Relaxed surfaces of Ti3C2Pd2 (R-3m)

Miller indices refer to the conventional cell with roughly a = 3.0 Å, c = 33.3 Å. A slab's termination, or an adsorbate's site, needn't be the most stable one. Unless it was free, the lattice is the bulk crystal's, which may come from another functional.

A (0001) slab (2 C, 2 Pd and 3 Ti atoms), relaxed in r2SCAN:
7
Lattice="3.0202 0 0 -1.5101 2.6156 0 0 0 23.6432" pbc="T T F"
Pd 0 0 7.406
Ti 0 1.744 9.413
C 1.51 0.872 10.524
Ti 0 0 11.822
C 0 1.744 13.12
Ti 1.51 0.872 14.23
Pd 0 0 16.237
